Relaxed structures from a DFT study of the reaction Cl(g) + H* → HCl(g) (abstraction by a radical) at a surface Si atom at a step's edge on H-covered 4H-SiC(000-1) with bilayer steps

They can include metastable forms and reference structures, such as a clean host or a free molecule. Learned potentials proposed many of the starting structures, and made any amorphous part.

A slab (C80ClH72Si80, net moment 1 μB), relaxed in r2SCAN+rVV10 with the first 96 atoms held:
233
Lattice="12.2996 0 0 0 21.3035 0 0 0 22.5" pbc="T T F"
H 0 0 6
H 3.075 0 6
H 6.15 0 6
H 9.225 0 6
H 1.537 2.663 6
H 4.612 2.663 6
H 7.687 2.663 6
H 10.762 2.663 6
H 0 5.326 6
H 3.075 5.326 6
H 6.15 5.326 6
H 9.225 5.326 6
H 1.537 7.989 6
H 4.612 7.989 6
H 7.687 7.989 6
H 10.762 7.989 6
H 0 10.652 6
H 3.075 10.652 6
H 6.15 10.652 6
H 9.225 10.652 6
H 1.537 13.315 6
H 4.612 13.315 6
H 7.687 13.315 6
H 10.762 13.315 6
H 0 15.978 6
H 3.075 15.978 6
H 6.15 15.978 6
H 9.225 15.978 6
H 1.537 18.641 6
H 4.612 18.641 6
H 7.687 18.641 6
H 10.762 18.641 6
Si 0 0 7.49
Si 3.075 0 7.49
Si 6.15 0 7.49
Si 9.225 0 7.49
Si 1.537 2.663 7.49
Si 4.612 2.663 7.49
Si 7.687 2.663 7.49
Si 10.762 2.663 7.49
Si 0 5.326 7.49
Si 3.075 5.326 7.49
Si 6.15 5.326 7.49
Si 9.225 5.326 7.49
Si 1.537 7.989 7.49
Si 4.612 7.989 7.49
Si 7.687 7.989 7.49
Si 10.762 7.989 7.49
Si 0 10.652 7.49
Si 3.075 10.652 7.49
Si 6.15 10.652 7.49
Si 9.225 10.652 7.49
Si 1.537 13.315 7.49
Si 4.612 13.315 7.49
Si 7.687 13.315 7.49
Si 10.762 13.315 7.49
Si 0 15.978 7.49
Si 3.075 15.978 7.49
Si 6.15 15.978 7.49
Si 9.225 15.978 7.49
Si 1.537 18.641 7.49
Si 4.612 18.641 7.49
Si 7.687 18.641 7.49
Si 10.762 18.641 7.49
C 0 1.775 8.117
C 3.075 1.775 8.117
C 6.15 1.775 8.117
C 9.225 1.775 8.117
C 1.537 4.438 8.117
C 4.612 4.438 8.117
C 7.687 4.438 8.117
C 10.762 4.438 8.117
C 0 7.101 8.117
C 3.075 7.101 8.117
C 6.15 7.101 8.117
C 9.225 7.101 8.117
C 1.537 9.764 8.117
C 4.612 9.764 8.117
C 7.687 9.764 8.117
C 10.762 9.764 8.117
C 0 12.427 8.117
C 3.075 12.427 8.117
C 6.15 12.427 8.117
C 9.225 12.427 8.117
C 1.537 15.09 8.117
C 4.612 15.09 8.117
C 7.687 15.09 8.117
C 10.762 15.09 8.117
C 0 17.753 8.117
C 3.075 17.753 8.117
C 6.15 17.753 8.117
C 9.225 17.753 8.117
C 1.537 20.416 8.117
C 4.612 20.416 8.117
C 7.687 20.416 8.117
C 10.762 20.416 8.117
Si -0.001 1.781 10.004
Si 3.073 1.786 10.007
Si 6.144 1.787 10.006
Si 9.22 1.781 10.004
Si 1.541 4.439 10.002
Si 4.609 4.44 10.006
Si 7.678 4.439 10.002
Si 10.759 4.44 10
Si 0.001 7.101 10.002
Si 3.077 7.098 10.004
Si 6.143 7.098 10.004
Si 9.22 7.101 10.002
Si 1.538 9.757 10.001
Si 4.611 9.756 10.001
Si 7.684 9.757 10.001
Si 10.76 9.757 10.001
Si 3.074 12.419 10
Si 6.148 12.419 10
Si 9.223 12.419 10
Si 12.298 12.419 10
Si 1.536 15.087 10.009
Si 4.611 15.087 10.009
Si 7.685 15.087 10.009
Si 10.76 15.087 10.009
Si 3.073 17.747 10.015
Si 6.147 17.747 10.015
Si 9.222 17.746 10.014
Si 12.298 17.746 10.014
Si 1.535 20.425 9.987
Si 4.609 20.428 9.988
Si 7.683 20.425 9.987
Si 10.759 20.424 9.986
C 1.537 0.889 10.592
C 4.611 0.891 10.593
C 7.685 0.89 10.592
C 10.761 0.89 10.591
C 0 3.555 10.593
C 3.074 3.555 10.588
C 6.15 3.555 10.588
C 9.224 3.556 10.593
C 1.539 6.215 10.585
C 4.613 6.217 10.585
C 7.687 6.216 10.585
C 10.762 6.216 10.584
C 0 8.874 10.632
C 3.075 8.874 10.632
C 6.15 8.874 10.632
C 9.225 8.874 10.632
C 1.538 11.532 10.632
C 4.613 11.532 10.632
C 7.687 11.532 10.632
C 10.762 11.532 10.631
C 0 14.194 10.63
C 3.075 14.194 10.63
C 6.15 14.194 10.63
C 9.225 14.194 10.63
C 3.074 19.537 10.568
C 6.148 19.537 10.568
C 9.223 19.537 10.568
C 12.298 19.537 10.568
C 1.537 16.866 10.665
C 4.612 16.866 10.665
C 7.687 16.866 10.665
C 10.762 16.866 10.665
H 1.541 0.891 11.693
H 4.611 0.905 11.694
H 7.682 0.891 11.693
H 10.761 0.886 11.692
H 0.007 3.559 11.693
H 3.108 3.583 11.691
H 6.109 3.583 11.69
H 9.218 3.559 11.693
H 1.551 6.191 11.685
H 4.61 6.156 11.686
H 7.672 6.191 11.685
H 10.761 6.199 11.683
H -0.001 19.585 11.662
H 3.074 19.587 11.662
H 6.149 19.587 11.662
H 9.223 19.585 11.662
Si 0.002 8.865 12.517
Si 3.077 8.855 12.519
Si 6.149 8.855 12.519
Si 9.224 8.865 12.517
Si 1.54 11.512 12.525
Si 4.614 11.51 12.525
Si 7.688 11.512 12.525
Si 10.763 11.514 12.524
Si 0.002 14.172 12.52
Si 3.077 14.171 12.52
Si 6.151 14.171 12.52
Si 9.226 14.172 12.52
Si 1.539 16.843 12.568
Si 4.614 16.843 12.568
Si 7.688 16.843 12.568
Si 10.764 16.843 12.568
H 3.076 7.455 13.031
H 6.148 7.456 13.031
H 9.227 7.463 13.034
H 12.297 7.463 13.034
C 1.539 9.734 13.121
C 4.613 9.733 13.121
C 7.687 9.734 13.121
C 10.762 9.735 13.121
C 0.001 12.397 13.117
C 3.076 12.397 13.118
C 6.15 12.397 13.118
C 9.225 12.397 13.117
C 1.539 15.05 13.115
C 4.614 15.049 13.116
C 7.688 15.05 13.115
C 10.763 15.05 13.115
C 0.001 17.601 13.314
C 3.076 17.602 13.313
C 6.151 17.602 13.313
C 9.226 17.601 13.313
H 0.003 18.692 13.302
H 3.079 18.692 13.302
H 6.151 18.692 13.301
H 9.227 18.692 13.301
Cl 4.602 4.342 13.642
H 1.539 9.731 14.22
H 4.613 9.726 14.22
H 7.687 9.731 14.22
H 10.763 9.735 14.22
H 0.001 12.404 14.218
H 3.076 12.403 14.218
H 6.151 12.403 14.218
H 9.226 12.404 14.218
H 1.539 15.038 14.216
H 4.613 15.038 14.216
H 7.688 15.038 14.216
H 10.763 15.038 14.216
H 0.001 17.303 14.371
H 3.076 17.304 14.371
H 6.151 17.304 14.371
H 9.226 17.303 14.371

A slab (C80ClH72Si80, net moment 1 μB), relaxed in r2SCAN+rVV10 with the first 96 atoms held:
233
Lattice="12.2996 0 0 0 21.3035 0 0 0 22.5" pbc="T T F"
H 0 0 6
H 3.075 0 6
H 6.15 0 6
H 9.225 0 6
H 1.537 2.663 6
H 4.612 2.663 6
H 7.687 2.663 6
H 10.762 2.663 6
H 0 5.326 6
H 3.075 5.326 6
H 6.15 5.326 6
H 9.225 5.326 6
H 1.537 7.989 6
H 4.612 7.989 6
H 7.687 7.989 6
H 10.762 7.989 6
H 0 10.652 6
H 3.075 10.652 6
H 6.15 10.652 6
H 9.225 10.652 6
H 1.537 13.315 6
H 4.612 13.315 6
H 7.687 13.315 6
H 10.762 13.315 6
H 0 15.978 6
H 3.075 15.978 6
H 6.15 15.978 6
H 9.225 15.978 6
H 1.537 18.641 6
H 4.612 18.641 6
H 7.687 18.641 6
H 10.762 18.641 6
Si 0 0 7.49
Si 3.075 0 7.49
Si 6.15 0 7.49
Si 9.225 0 7.49
Si 1.537 2.663 7.49
Si 4.612 2.663 7.49
Si 7.687 2.663 7.49
Si 10.762 2.663 7.49
Si 0 5.326 7.49
Si 3.075 5.326 7.49
Si 6.15 5.326 7.49
Si 9.225 5.326 7.49
Si 1.537 7.989 7.49
Si 4.612 7.989 7.49
Si 7.687 7.989 7.49
Si 10.762 7.989 7.49
Si 0 10.652 7.49
Si 3.075 10.652 7.49
Si 6.15 10.652 7.49
Si 9.225 10.652 7.49
Si 1.537 13.315 7.49
Si 4.612 13.315 7.49
Si 7.687 13.315 7.49
Si 10.762 13.315 7.49
Si 0 15.978 7.49
Si 3.075 15.978 7.49
Si 6.15 15.978 7.49
Si 9.225 15.978 7.49
Si 1.537 18.641 7.49
Si 4.612 18.641 7.49
Si 7.687 18.641 7.49
Si 10.762 18.641 7.49
C 0 1.775 8.117
C 3.075 1.775 8.117
C 6.15 1.775 8.117
C 9.225 1.775 8.117
C 1.537 4.438 8.117
C 4.612 4.438 8.117
C 7.687 4.438 8.117
C 10.762 4.438 8.117
C 0 7.101 8.117
C 3.075 7.101 8.117
C 6.15 7.101 8.117
C 9.225 7.101 8.117
C 1.537 9.764 8.117
C 4.612 9.764 8.117
C 7.687 9.764 8.117
C 10.762 9.764 8.117
C 0 12.427 8.117
C 3.075 12.427 8.117
C 6.15 12.427 8.117
C 9.225 12.427 8.117
C 1.537 15.09 8.117
C 4.612 15.09 8.117
C 7.687 15.09 8.117
C 10.762 15.09 8.117
C 0 17.753 8.117
C 3.075 17.753 8.117
C 6.15 17.753 8.117
C 9.225 17.753 8.117
C 1.537 20.416 8.117
C 4.612 20.416 8.117
C 7.687 20.416 8.117
C 10.762 20.416 8.117
Si 0 1.779 10.003
Si 3.076 1.78 10.003
Si 6.15 1.781 10.004
Si 9.224 1.78 10.003
Si 1.538 4.44 9.999
Si 4.614 4.441 10
Si 7.686 4.441 10
Si 10.761 4.44 9.999
Si 0 7.101 10
Si 3.075 7.101 10
Si 6.15 7.096 9.999
Si 9.225 7.101 10
Si 1.536 9.76 9.999
Si 4.603 9.763 9.995
Si 7.697 9.763 9.995
Si 10.764 9.76 9.999
Si 0 12.422 9.999
Si 3.072 12.423 9.998
Si 6.15 12.422 9.998
Si 9.227 12.423 9.998
Si 1.537 15.09 10.008
Si 4.612 15.089 10.008
Si 7.687 15.089 10.008
Si 10.763 15.089 10.008
Si 0 17.747 10.014
Si 3.075 17.747 10.014
Si 6.15 17.747 10.014
Si 9.225 17.747 10.014
Si 1.538 20.423 9.986
Si 4.613 20.423 9.986
Si 7.687 20.423 9.986
Si 10.762 20.423 9.986
C 1.538 0.889 10.591
C 4.613 0.889 10.591
C 7.687 0.889 10.591
C 10.762 0.889 10.591
C 0 3.555 10.591
C 3.076 3.556 10.592
C 6.15 3.556 10.593
C 9.224 3.556 10.592
C 1.537 6.216 10.583
C 4.612 6.219 10.584
C 7.687 6.219 10.584
C 10.762 6.216 10.583
C 0 8.873 10.632
C 3.073 8.874 10.631
C 6.15 8.88 10.622
C 9.226 8.874 10.631
C 1.537 11.532 10.63
C 4.611 11.532 10.631
C 7.688 11.532 10.631
C 10.762 11.532 10.63
C 0 14.194 10.629
C 3.075 14.194 10.629
C 6.15 14.193 10.629
C 9.224 14.194 10.629
C 0 19.537 10.567
C 3.075 19.536 10.567
C 6.15 19.536 10.567
C 9.225 19.536 10.567
C 1.537 16.865 10.664
C 4.612 16.865 10.664
C 7.687 16.865 10.664
C 10.762 16.865 10.664
H 1.538 0.884 11.692
H 4.613 0.885 11.692
H 7.687 0.885 11.692
H 10.762 0.884 11.692
H 0 3.558 11.693
H 3.08 3.562 11.693
H 6.15 3.572 11.694
H 9.22 3.562 11.693
H 1.539 6.198 11.682
H 4.616 6.191 11.684
H 7.683 6.191 11.684
H 10.761 6.198 11.682
H 0 19.584 11.661
H 3.075 19.584 11.661
H 6.15 19.584 11.661
H 9.225 19.584 11.661
Si 0 8.865 12.512
Si 3.066 8.857 12.511
Si 6.149 8.928 12.48
Si 9.233 8.857 12.511
Si 1.535 11.513 12.52
Si 4.61 11.52 12.518
Si 7.689 11.52 12.518
Si 10.764 11.513 12.52
Si 0 14.172 12.517
Si 3.074 14.173 12.517
Si 6.149 14.172 12.516
Si 9.224 14.173 12.517
Si 1.537 16.841 12.564
Si 4.612 16.841 12.564
Si 7.687 16.841 12.564
Si 10.761 16.841 12.563
H 0 7.464 13.036
H 3.068 7.459 13.033
H 9.232 7.459 13.033
C 1.537 9.734 13.121
C 4.606 9.727 13.127
C 7.693 9.726 13.127
C 10.763 9.734 13.121
C 0 12.396 13.117
C 3.073 12.394 13.119
C 6.149 12.392 13.118
C 9.226 12.394 13.119
C 1.537 15.047 13.115
C 4.612 15.046 13.115
C 7.687 15.046 13.115
C 10.762 15.047 13.115
H 6.15 7.247 13.284
C 0 17.597 13.313
C 3.075 17.597 13.313
C 6.149 17.597 13.314
C 9.224 17.597 13.313
H 0 18.687 13.302
H 3.075 18.687 13.302
H 6.149 18.687 13.303
H 9.223 18.688 13.302
Cl 6.148 6.02 14.106
H 1.537 9.733 14.221
H 4.621 9.727 14.225
H 7.678 9.727 14.225
H 10.763 9.733 14.221
H 0 12.404 14.218
H 3.074 12.402 14.219
H 6.15 12.404 14.218
H 9.225 12.402 14.219
H 1.537 15.037 14.216
H 4.612 15.036 14.216
H 7.687 15.036 14.216
H 10.762 15.036 14.216
H -0.001 17.296 14.369
H 3.074 17.296 14.369
H 6.149 17.296 14.37
H 9.225 17.296 14.37
